Relaxed structures from a DFT study of these cases:
- a Zn vacancy near the interface of amorphous HfO2 on amorphous InGaZn4O7
- a Zn vacancy with added H near the interface of amorphous HfO2 on amorphous InGaZn4O7

They can include metastable forms and reference structures, such as a clean host or a free molecule. Learned potentials proposed many of the starting structures, and made any amorphous part.

A periodic cell (Ga11HHf40In11O157Zn43, charge +3), relaxed in r2SCAN:
263
Lattice="11 0 0 0 11 0 0 0 26.5684" pbc="T T T"
O 4.399 8.603 0.163
O 10.962 7.092 0.533
O 2.974 6.462 0.681
In 1.522 2.45 0.897
O 6.773 8.927 0.932
O 9.748 9.458 0.881
Zn 7.337 7.06 1.076
Zn 0.215 10.729 1.054
O 6.189 5.491 1.304
Zn 5.9 1.756 1.473
O 1.331 4.42 1.523
Zn 2.883 8.319 1.498
O 5.179 10.935 1.539
O 1.876 9.902 1.61
In 8.009 10.468 1.568
O 10.901 1.503 2.035
Zn 4.428 5.917 1.98
Zn 10.207 7.868 2.181
Zn 3.352 10.992 2.237
O 7.798 1.387 2.275
O 2.651 1.783 2.536
Zn 5.54 9.101 2.509
O 5.4 3.198 2.63
O 8.926 4.029 2.602
Zn 6.955 4.291 2.656
O 8.452 7.142 2.724
Ga 9.319 2.263 2.753
O 4.297 7.712 2.91
Zn 1.48 5.049 3.317
O 3.472 5.32 3.616
O 0.116 6.418 3.648
O 7.079 9.876 3.606
Zn 0.98 1.714 3.773
In 3.75 3.114 3.827
O 10.219 9.051 3.996
In 9.104 5.569 4.059
O 4.009 10.437 4.07
Zn 8.186 8.48 4.295
Zn 5.809 0.038 4.523
O 9.903 1.731 4.499
O 1.72 3.392 4.524
O 7.155 4.738 4.589
Ga 3.602 6.975 4.575
O 2.181 8.273 4.553
Ga 0.411 7.831 4.807
Zn 10.065 10.806 4.813
O 5.078 1.867 5.03
O 1.232 0.196 5.159
Ga 2.703 9.941 5.199
Zn 6.431 3.182 5.388
O 8.264 7.069 5.592
O 10.024 4.781 5.837
O 4.948 7.203 5.88
Zn 6.548 6 6.032
Zn 9.509 2.891 6.094
Zn 1.022 4.466 6.057
O 2.298 5.956 6.134
O 9.038 10.408 6.421
O 0.155 7.774 6.63
O 6.017 10.665 6.563
O 5.323 4.296 6.682
Ga 1.138 1.181 6.755
Zn 4.671 1.243 6.802
O 7.727 2.29 6.786
O 3.189 9.396 6.938
O 0.296 2.758 7.043
Zn 5.221 8.834 6.992
Ga 7.675 0.414 7.097
Zn 3.926 5.479 7.078
In 9.356 6.347 7.247
O 2.848 1.094 7.443
Zn 1.974 7.491 7.529
Zn 10.278 9.306 7.492
O 0.476 10.828 7.901
O 7.387 5.579 7.957
In 6.495 3.622 8.368
O 5.181 1.965 8.527
Ga 2.58 10.421 8.509
O 3.501 6.652 8.582
O 10.491 5.413 8.718
O 9.428 7.973 8.733
O 6.122 8.296 8.798
Zn 0.257 3.642 8.938
O 7.692 0.155 8.973
O 2.17 3.903 9.138
Zn 3.207 2.292 9.174
O 1.968 8.739 9.233
Zn 5.754 0.417 9.548
Ga 0.146 0.55 9.629
Zn 4.085 8.297 9.645
In 7.981 9.139 9.557
O 4.187 10.275 9.589
In 6.314 6.37 9.691
O 10.25 2.113 9.809
O 1.959 0.641 9.924
O 5.2 4.607 9.886
In 3.24 5.336 10.243
O 7.419 3.31 10.309
Ga 9.946 6.213 10.256
Zn 8.096 1.521 10.535
O 10.302 10.189 10.53
O 8.113 6.356 10.873
In 0.924 8.87 11.004
O 3.772 2.232 11.112
O 4.55 7.015 11.095
O 6.274 0.973 11.345
Zn 5.601 2.997 11.35
O 10.275 4.555 11.356
O 0.012 7.112 11.441
In 3.61 0.155 11.56
Zn 8.311 4.452 11.572
O 7.805 9.241 11.589
H 5.957 9.386 11.642
Zn 10.505 2.634 11.701
O 2.299 4.897 12.09
O 5.096 9.508 12.105
Zn 2.4 2.878 12.231
Zn 9.215 10.502 12.16
O 1.887 10.194 12.265
O 8.978 1.485 12.365
Zn 8.04 7.567 12.564
O 2.542 7.803 12.6
Zn 0.445 5.51 12.666
Ga 4.654 7.835 12.827
O 0.821 2.035 12.931
Zn 6.298 0.079 13.136
O 5.177 3.93 13.122
O 6.276 7.053 13.401
O 8.245 4.237 13.498
O 4.283 0.612 13.551
Zn 3.499 4.87 13.641
O 1.753 7.476 13.647
O 9.351 6.9 13.835
O 10.164 9.968 13.771
Ga 8.408 2.427 13.938
Zn 6.461 5.097 13.91
Zn 1.013 10.904 13.851
O 6.714 1.809 14.159
Zn 10.762 8.145 14.23
O 2.886 3.009 14.267
O 7.139 9.681 14.291
O 10.999 4.605 14.409
Hf 4.836 2.322 14.705
O 4.389 8.325 14.691
Hf 0.913 2.8 14.922
Zn 3.972 10.334 15.015
O 2.1 9.687 15.134
O 9.716 2.041 15.212
Hf 9.28 5.399 15.245
O 3.127 5.771 15.243
Hf 8.771 10.23 15.381
O 7.25 5.974 15.504
Hf 6.493 7.922 15.451
O 1.106 0.938 15.552
Hf 2.547 7.675 15.784
O 0.564 7.539 15.933
O 5.052 3.922 16.001
O 4.732 0.901 16.178
O 8.194 3.9 16.197
O 8.427 8.403 16.157
O 7.742 0.57 16.46
O 10.432 9.857 16.469
O 1.705 3.483 16.709
O 5.799 9.316 16.85
Hf 3.332 4.726 17.007
O 5.549 6.795 16.987
Hf 1.352 10.514 17.011
O 9.69 6.06 17.126
Hf 8.817 2.23 17.205
Hf 6.611 4.868 17.321
O 2.902 9.092 17.339
Hf 10.179 8.014 17.47
Hf 5.955 0.239 17.646
O 3.005 6.617 17.66
O 2.068 0.966 18.134
O 10.195 3.584 18.142
Hf 4.577 8.14 18.135
O 10.299 1.03 18.163
O 7.265 2.99 18.286
O 4.827 4.481 18.437
Hf 0.922 2.495 18.523
O 0.382 9.419 18.655
O 7.63 5.928 18.779
O 7.587 0.429 18.941
O 8.8 8.729 18.871
O 4.922 10.038 18.977
O 2.282 4.065 19.134
O 5.168 1.637 19.203
Hf 9.501 5.22 19.205
O 0.234 6.792 19.198
Hf 9.406 10.688 19.535
O 5.592 7.52 19.802
Hf 4.206 3.39 20.032
Hf 7.216 2.097 20.275
Hf 1.663 5.702 20.271
Hf 7.652 7.772 20.251
O 8.603 3.743 20.425
Hf 1.147 8.914 20.416
Hf 4.393 0.119 20.536
O 0.622 2.151 20.517
O 2.433 10.441 20.54
O 2.709 7.565 20.569
O 9.011 1.223 20.784
O 10.875 4.763 20.804
O 8.945 6.501 20.959
O 10.895 10.449 21.045
O 3.327 1.824 21.1
O 5.887 3.511 21.089
O 3.523 5.045 21.208
O 8.361 9.586 21.237
O 6.19 0.605 21.413
Hf 9.975 2.828 21.605
Hf 4.678 7.439 21.654
Hf 1.591 0.866 21.816
O 4.691 9.522 21.851
O 10.986 8.015 22.004
O 6.693 8.053 22.13
O 1.373 5.942 22.365
O 5.747 5.935 22.618
Hf 10.121 5.996 22.565
O 7.861 2.569 22.677
Hf 6.564 10.099 22.69
Hf 9.885 9.866 22.807
O 1.643 9.732 22.938
O 10.859 1.23 22.952
O 1.734 3.269 22.983
Hf 6.538 4.103 22.966
Hf 2.966 4.7 23.172
O 10.285 4.011 23.25
O 3.549 7.271 23.345
O 8.227 5.483 23.466
Hf 1.531 7.738 23.463
O 8.29 10.875 23.554
O 2.445 1.003 23.73
O 4.633 3.513 23.656
O 8.887 8.19 23.695
Hf 7.075 7.121 24.065
O 5.728 0.619 24.211
Hf 0.533 2.506 24.526
O 10.96 6.741 24.468
O 6.042 8.916 24.488
Hf 7.749 1.487 24.66
O 10.793 9.656 24.691
Hf 4.075 1.892 24.858
Zn 9.119 4.125 24.931
O 2.456 5.673 24.897
Hf 1.857 10.455 24.931
O 7.18 3.565 24.981
O 9.535 2.106 25.126
O 5.595 6.122 25.242
O 2.18 8.454 25.262
Hf 3.896 7.159 25.484
O 2.403 2.9 25.617
Hf 9.864 8.097 25.635
O 3.664 0.031 25.763
O 10.968 4.113 25.77
O 8.168 7.055 25.878
O 0.835 0.858 26.034
Hf 5.544 10.175 26.069
Zn 5.909 4.394 26.248
O 7.293 0.33 26.292
O 5.149 2.581 26.405
Hf 1.116 5.595 26.474

A periodic cell (Ga11HHf40In11O157Zn43, charge +1), relaxed in r2SCAN:
263
Lattice="11 0 0 0 11 0 0 0 26.5684" pbc="T T T"
O 4.379 8.593 0.166
O 10.945 7.073 0.534
O 2.961 6.445 0.684
In 1.508 2.434 0.892
O 6.771 8.918 0.926
O 9.743 9.442 0.88
Zn 7.332 7.05 1.072
Zn 0.212 10.709 1.064
O 6.187 5.484 1.305
Zn 5.885 1.743 1.464
O 1.313 4.406 1.515
Zn 2.882 8.301 1.532
O 5.17 10.923 1.537
O 1.861 9.879 1.635
In 8 10.454 1.561
O 10.888 1.491 2.039
Zn 4.434 5.92 1.99
Zn 10.199 7.853 2.188
Zn 3.35 10.972 2.236
O 7.796 1.369 2.278
O 2.642 1.765 2.525
Zn 5.541 9.072 2.515
O 5.386 3.19 2.608
O 8.909 4.013 2.647
Zn 6.932 4.287 2.681
O 8.447 7.132 2.729
Ga 9.308 2.248 2.77
O 4.281 7.698 2.919
Zn 1.493 5.058 3.292
O 3.477 5.302 3.615
O 7.082 9.863 3.607
O 0.114 6.402 3.666
Zn 0.98 1.689 3.765
In 3.752 3.099 3.805
O 10.224 9.038 4.001
In 9.073 5.571 4.088
O 4.015 10.449 4.077
Zn 8.171 8.461 4.307
Zn 5.823 0.043 4.512
O 9.902 1.71 4.51
O 1.716 3.379 4.489
O 7.118 4.761 4.623
Ga 3.621 6.921 4.644
O 2.195 8.241 4.573
Ga 0.417 7.824 4.816
Zn 10.075 10.784 4.83
O 5.097 1.873 5.022
O 1.238 0.17 5.147
Ga 2.72 9.914 5.196
Zn 6.402 3.215 5.429
O 8.294 7.067 5.608
O 5.042 7.313 5.786
O 10.024 4.773 5.85
Zn 1.008 4.482 5.976
Zn 9.523 2.879 6.1
O 2.352 5.914 6.128
Zn 6.474 6.006 6.083
O 9.083 10.42 6.465
O 0.204 7.768 6.645
O 6.062 10.684 6.562
Ga 1.171 1.168 6.738
O 5.277 4.297 6.747
Zn 4.713 1.243 6.796
O 7.748 2.3 6.805
O 3.209 9.379 6.936
O 0.339 2.756 6.997
Zn 5.278 8.841 6.967
Ga 7.711 0.426 7.119
Zn 3.629 5.048 7.35
In 9.376 6.348 7.264
O 2.89 1.086 7.389
Zn 2.055 7.496 7.509
Zn 10.342 9.304 7.531
O 0.526 10.837 7.91
O 7.409 5.569 7.956
In 6.527 3.623 8.386
O 5.218 1.958 8.529
Ga 2.618 10.422 8.495
O 3.527 6.637 8.583
O 10.549 5.425 8.736
O 9.448 7.975 8.723
Zn 0.416 3.688 8.838
O 2.408 4.022 8.84
O 6.182 8.318 8.764
O 7.728 0.176 9.003
Zn 3.254 2.294 9.161
O 2.014 8.757 9.255
Zn 5.777 0.402 9.539
Zn 4.113 8.298 9.604
In 8.024 9.145 9.569
O 4.23 10.269 9.574
Ga 0.233 0.572 9.656
In 6.343 6.391 9.675
O 10.482 2.213 9.791
O 2.055 0.691 9.869
O 5.242 4.604 9.913
O 7.466 3.31 10.32
In 3.309 5.396 10.304
Ga 9.99 6.226 10.281
O 10.389 10.203 10.524
Zn 8.032 1.499 10.603
O 8.131 6.386 10.868
O 4.662 7.046 11.039
O 3.769 2.271 11.101
In 1.074 8.864 11.103
O 6.227 0.982 11.356
Zn 5.597 3.03 11.355
O 10.297 4.638 11.425
In 3.613 0.173 11.548
O 10.992 7.192 11.451
Zn 8.334 4.49 11.578
O 7.839 9.285 11.595
H 5.878 9.366 11.617
Zn 10.529 2.715 11.679
O 2.292 4.812 12.028
O 5.059 9.517 12.13
Zn 9.303 10.514 12.13
O 9.007 1.515 12.332
Zn 2.406 2.82 12.272
O 1.886 10.304 12.287
O 2.627 7.564 12.503
Zn 8.009 7.601 12.574
Zn 0.526 5.627 12.721
Ga 4.555 7.831 12.826
O 0.787 2.079 12.963
Zn 6.282 0.063 13.139
O 5.164 3.95 13.121
O 6.221 7.076 13.401
O 4.284 0.646 13.548
O 8.231 4.261 13.504
Zn 3.459 4.895 13.613
O 1.684 7.355 13.633
O 9.327 6.95 13.849
O 10.156 9.994 13.784
Ga 8.412 2.446 13.912
Zn 6.444 5.126 13.904
Zn 1.008 10.942 13.872
O 6.723 1.815 14.138
Zn 10.828 8.16 14.136
O 2.884 3.028 14.288
O 7.115 9.678 14.294
O 10.989 4.637 14.45
Hf 4.845 2.339 14.699
O 4.362 8.362 14.711
Hf 0.895 2.831 14.934
Zn 3.93 10.36 14.995
O 9.695 2.064 15.203
Hf 9.277 5.446 15.245
O 3.163 5.781 15.236
O 2.071 9.728 15.157
Hf 6.456 7.933 15.444
Hf 8.756 10.229 15.372
O 7.233 5.995 15.501
O 1.075 0.98 15.587
Hf 2.502 7.683 15.734
O 0.522 7.558 15.925
O 5.077 3.928 16
O 4.734 0.916 16.172
O 8.197 3.938 16.213
O 8.402 8.416 16.167
O 7.734 0.576 16.462
O 10.406 9.888 16.474
O 1.707 3.507 16.724
O 5.783 9.315 16.859
Hf 3.337 4.741 16.988
O 5.524 6.79 16.988
Hf 1.34 10.519 17.006
Hf 8.81 2.247 17.188
O 9.677 6.08 17.151
Hf 6.599 4.875 17.313
O 2.858 9.066 17.352
Hf 10.152 8.042 17.45
Hf 5.942 0.236 17.644
O 2.974 6.604 17.65
O 2.06 0.968 18.145
O 10.191 3.598 18.137
Hf 4.535 8.136 18.124
O 10.271 1.049 18.171
O 7.25 2.972 18.277
O 4.813 4.473 18.44
Hf 0.914 2.497 18.521
O 0.334 9.446 18.652
O 7.606 5.925 18.789
O 8.774 8.727 18.872
O 7.557 0.401 18.954
O 4.884 10.038 18.965
O 5.149 1.632 19.206
O 2.266 4.048 19.164
Hf 9.483 5.227 19.204
O 0.253 6.838 19.235
Hf 9.393 10.686 19.526
O 5.567 7.525 19.798
Hf 4.191 3.378 20.029
Hf 7.629 7.771 20.247
Hf 7.199 2.085 20.275
Hf 1.659 5.696 20.276
O 8.59 3.737 20.412
Hf 1.11 8.877 20.39
Hf 4.367 0.103 20.532
O 0.606 2.139 20.516
O 2.408 10.411 20.529
O 2.701 7.56 20.57
O 8.998 1.215 20.779
O 10.86 4.763 20.797
O 8.94 6.508 20.944
O 10.88 10.428 21.045
O 3.305 1.804 21.103
O 5.873 3.503 21.087
O 3.522 5.051 21.206
O 8.346 9.577 21.239
O 6.167 0.592 21.409
Hf 9.96 2.821 21.599
Hf 4.659 7.427 21.651
Hf 1.569 0.835 21.806
O 4.669 9.514 21.853
O 10.968 8.011 22.01
O 6.672 8.046 22.13
O 1.364 5.94 22.362
O 5.716 5.924 22.621
Hf 10.102 5.987 22.558
O 7.842 2.559 22.659
Hf 6.536 10.098 22.699
Hf 9.855 9.857 22.802
O 10.841 1.225 22.934
O 1.65 9.725 22.945
O 1.727 3.285 22.989
Hf 6.536 4.098 22.968
O 10.264 4.005 23.244
Hf 2.97 4.701 23.172
O 3.534 7.27 23.349
O 8.207 5.493 23.425
Hf 1.516 7.735 23.46
O 8.268 10.873 23.549
O 2.394 1.008 23.737
O 4.625 3.5 23.652
O 8.866 8.19 23.699
Hf 7.057 7.108 24.063
O 5.714 0.602 24.202
Hf 0.529 2.488 24.513
O 10.943 6.729 24.465
O 6.027 8.904 24.493
Hf 7.744 1.492 24.661
O 10.777 9.644 24.682
Hf 4.066 1.882 24.859
Zn 9.121 4.115 24.939
O 2.446 5.662 24.897
Hf 1.843 10.442 24.935
O 7.185 3.573 24.972
O 9.535 2.072 25.11
O 5.576 6.113 25.242
O 2.153 8.437 25.268
Hf 3.881 7.153 25.492
O 2.389 2.886 25.619
Hf 9.85 8.083 25.632
O 3.652 0.011 25.749
O 10.962 4.097 25.767
O 8.167 7.024 25.867
O 0.825 0.837 26.046
Hf 5.535 10.159 26.083
O 7.283 0.327 26.288
Zn 5.904 4.377 26.254
O 5.132 2.559 26.387
Hf 1.106 5.583 26.467

A periodic cell (Ga11HHf40In11O157Zn43, charge -1), relaxed in r2SCAN:
263
Lattice="11 0 0 0 11 0 0 0 26.5684" pbc="T T T"
O 4.374 8.601 0.135
O 10.945 7.1 0.562
O 2.932 6.464 0.656
In 1.428 2.515 0.84
O 6.749 8.942 0.913
O 9.699 9.464 0.914
Zn 0.113 10.781 1.03
Zn 7.323 7.081 1.09
O 6.149 5.529 1.303
Zn 5.869 1.772 1.433
Zn 2.83 8.347 1.442
O 1.836 9.95 1.407
O 1.257 4.477 1.481
O 5.141 10.954 1.517
In 7.961 10.486 1.583
O 10.825 1.556 2.012
Zn 4.402 5.993 1.966
Zn 3.286 0.043 2.123
Zn 10.177 7.898 2.207
O 7.764 1.42 2.29
O 2.577 1.835 2.471
Zn 5.491 9.11 2.479
O 5.368 3.219 2.583
O 8.871 4.099 2.666
Zn 6.894 4.348 2.681
Ga 9.264 2.332 2.761
O 8.412 7.214 2.755
O 4.185 7.779 2.876
Zn 1.439 5.159 3.239
O 3.432 5.377 3.578
O 7.008 9.926 3.575
Zn 0.937 1.805 3.733
In 3.695 3.178 3.736
O 0.078 6.493 3.697
O 10.213 9.126 3.973
O 3.905 10.561 3.992
In 9.018 5.67 4.125
Zn 8.15 8.596 4.348
Zn 5.711 0.169 4.389
O 1.67 3.488 4.445
O 9.911 1.842 4.49
O 7.05 4.879 4.594
Ga 3.551 7.003 4.608
O 2.129 8.345 4.58
Zn 10.102 10.9 4.757
Ga 0.355 7.919 4.864
O 4.986 2.005 5.009
O 1.201 0.291 5.143
Ga 2.667 10.026 5.171
Zn 6.324 3.333 5.418
O 8.269 7.179 5.626
O 5.007 7.402 5.692
Zn 0.975 4.611 5.92
O 10.001 4.921 5.886
Zn 9.501 3.021 6.083
O 2.321 6.043 6.09
Zn 6.454 6.122 6.07
O 8.979 10.501 6.256
O 5.946 10.79 6.378
Ga 1.127 1.277 6.744
O 7.699 2.429 6.659
O 0.133 7.944 6.705
Zn 4.651 1.319 6.781
O 5.291 4.441 6.777
Zn 5.257 8.942 6.847
Ga 7.616 0.529 6.895
O 3.164 9.489 6.908
O 0.333 2.893 6.985
Zn 3.633 5.202 7.322
In 9.368 6.557 7.344
O 2.834 1.14 7.42
Zn 2.088 7.712 7.451
Zn 10.109 9.507 7.567
O 0.386 0.006 7.914
O 7.468 5.615 7.902
In 6.526 3.723 8.401
O 5.158 2.109 8.485
O 3.517 6.751 8.527
Ga 2.605 10.51 8.549
O 6.041 8.398 8.612
O 7.57 0.367 8.695
O 9.037 8.306 8.661
Zn 0.515 3.934 8.779
O 2.517 4.118 8.808
O 10.465 5.58 8.821
Zn 3.247 2.374 9.193
O 1.988 8.887 9.264
H 1.313 6.668 9.419
Zn 4.196 8.38 9.442
Zn 5.775 0.67 9.608
Ga 0.186 0.798 9.616
In 6.757 6.606 9.617
O 4.24 10.414 9.612
In 7.683 9.514 9.7
O 2.015 0.819 9.906
O 10.766 2.544 9.908
O 5.391 5.014 10.043
O 7.322 3.106 10.315
In 3.332 5.488 10.315
O 1.362 6.39 10.344
O 9.759 10.889 10.337
Zn 8.347 1.383 10.591
Ga 10.265 6.245 10.563
O 8.369 5.98 10.891
O 6.948 0.056 11.101
O 4.029 2.255 11.051
O 6.86 8.141 11.214
Zn 5.633 3.426 11.326
O 3.88 7.499 11.274
O 10.506 7.916 11.435
In 1.738 8.241 11.357
In 3.42 0.157 11.525
Zn 8.556 4.17 11.634
Zn 10.939 2.851 11.835
O 10.599 4.811 11.767
Zn 10.287 9.81 11.758
O 1.568 10.194 12.058
O 9.115 2.226 12.207
O 2.584 4.763 12.22
Ga 5.27 8.133 12.353
Zn 2.831 2.776 12.54
Zn 8.058 7.16 12.493
O 4.766 9.873 12.576
Zn 6.468 10.85 12.938
Zn 0.869 5.539 13.046
O 1.046 2.039 13.226
O 5.239 3.972 13.159
O 1.541 7.416 13.378
O 3.814 1.082 13.484
O 6.176 6.981 13.507
Zn 0.945 0.082 13.723
O 8.212 4.295 13.668
O 10.166 10.024 13.664
O 6.664 1.641 13.834
Zn 3.706 5.099 13.783
Ga 8.344 2.437 13.866
O 9.289 6.86 13.904
Zn 10.73 8.121 14.024
Zn 6.459 5.069 14.177
O 7.171 9.575 14.244
O 3.068 3.294 14.567
Zn 4.053 10.437 14.64
Hf 4.941 2.307 14.707
O 0.07 4.58 14.68
O 4.425 8.507 14.852
O 2.048 10.14 15.049
O 9.341 1.566 15.128
Hf 1.206 3.004 15.178
Hf 9.291 5.423 15.329
O 3.093 6.026 15.346
Hf 2.47 7.962 15.256
Hf 8.78 10.391 15.264
Hf 6.47 7.96 15.49
O 7.288 6.046 15.724
O 5.299 3.977 15.909
O 0.518 7.76 15.86
O 4.835 0.811 16.071
O 8.447 8.497 16.138
O 0.809 1.446 16.272
O 8.306 3.859 16.251
O 10.392 10.06 16.404
O 7.632 0.455 16.571
O 1.968 3.717 16.941
O 5.234 6.564 16.998
O 5.89 9.128 17.043
Hf 1.335 10.516 17.031
Hf 3.563 4.98 17.076
Hf 8.854 2.105 17.173
O 9.776 6.119 17.193
O 2.762 8.814 17.163
Hf 10.105 8.14 17.323
Hf 6.685 4.721 17.4
Hf 5.905 0.109 17.693
O 10.281 3.549 18.087
Hf 4.41 8.015 18.15
O 2.148 0.775 18.311
O 10.155 0.995 18.32
O 7.292 2.816 18.266
Hf 0.994 2.386 18.444
O 4.911 4.24 18.446
O 3.008 6.314 18.446
O 0.344 9.414 18.568
O 7.653 5.849 18.794
O 8.806 8.649 18.906
O 4.655 9.949 18.914
O 7.445 0.226 19.068
O 5.125 1.521 19.231
Hf 9.578 5.17 19.199
O 2.27 3.779 19.427
O 0.333 6.859 19.39
Hf 9.33 10.61 19.588
O 5.583 7.484 19.795
Hf 4.177 3.228 20.068
Hf 1.821 5.654 20.188
Hf 7.186 1.99 20.307
Hf 7.644 7.691 20.255
O 8.632 3.647 20.354
Hf 1.019 8.733 20.353
O 0.589 1.986 20.479
O 2.37 10.277 20.608
Hf 4.323 10.97 20.559
O 10.909 4.691 20.761
O 2.672 7.582 20.783
O 8.951 1.128 20.851
O 8.962 6.419 20.948
O 10.845 10.312 21.036
O 5.887 3.422 21.105
O 3.331 1.665 21.19
O 3.63 5.063 21.23
O 8.325 9.505 21.286
O 6.135 0.52 21.441
Hf 10.003 2.745 21.537
Hf 4.678 7.327 21.654
Hf 1.552 0.73 21.806
O 4.701 9.422 21.864
O 6.696 7.957 22.138
O 10.945 7.951 22.057
O 1.391 5.879 22.353
Hf 10.185 5.896 22.5
O 7.841 2.518 22.669
O 5.765 5.866 22.662
Hf 6.584 10.015 22.684
O 10.819 1.147 22.927
O 1.744 3.222 22.934
Hf 9.899 9.836 22.863
Hf 6.536 4.04 22.98
O 1.52 9.722 23.035
O 10.3 3.919 23.201
Hf 2.964 4.646 23.158
O 3.596 7.272 23.381
Hf 1.57 7.696 23.416
O 8.277 5.457 23.458
O 4.626 3.45 23.635
O 8.275 10.851 23.552
O 2.334 0.965 23.784
O 8.856 8.213 23.761
Hf 7.095 7.059 24.08
O 5.711 0.575 24.234
Hf 0.529 2.452 24.466
O 10.983 6.719 24.482
O 6.061 8.874 24.496
Hf 7.749 1.472 24.642
Hf 4.04 1.851 24.849
O 10.714 9.701 24.799
Zn 9.128 4.104 24.899
O 2.477 5.639 24.87
O 7.169 3.546 24.981
Hf 1.801 10.413 25.02
O 9.533 2.072 25.101
O 5.594 6.098 25.259
O 2.131 8.389 25.257
Hf 3.903 7.14 25.478
O 2.382 2.897 25.578
Hf 9.848 8.074 25.648
O 10.977 4.089 25.738
O 3.645 0 25.758
O 8.176 6.993 25.904
Hf 5.545 10.164 26.048
O 0.794 0.886 26.052
O 7.277 0.351 26.305
Zn 5.886 4.37 26.26
O 5.082 2.575 26.38
Hf 1.084 5.632 26.397
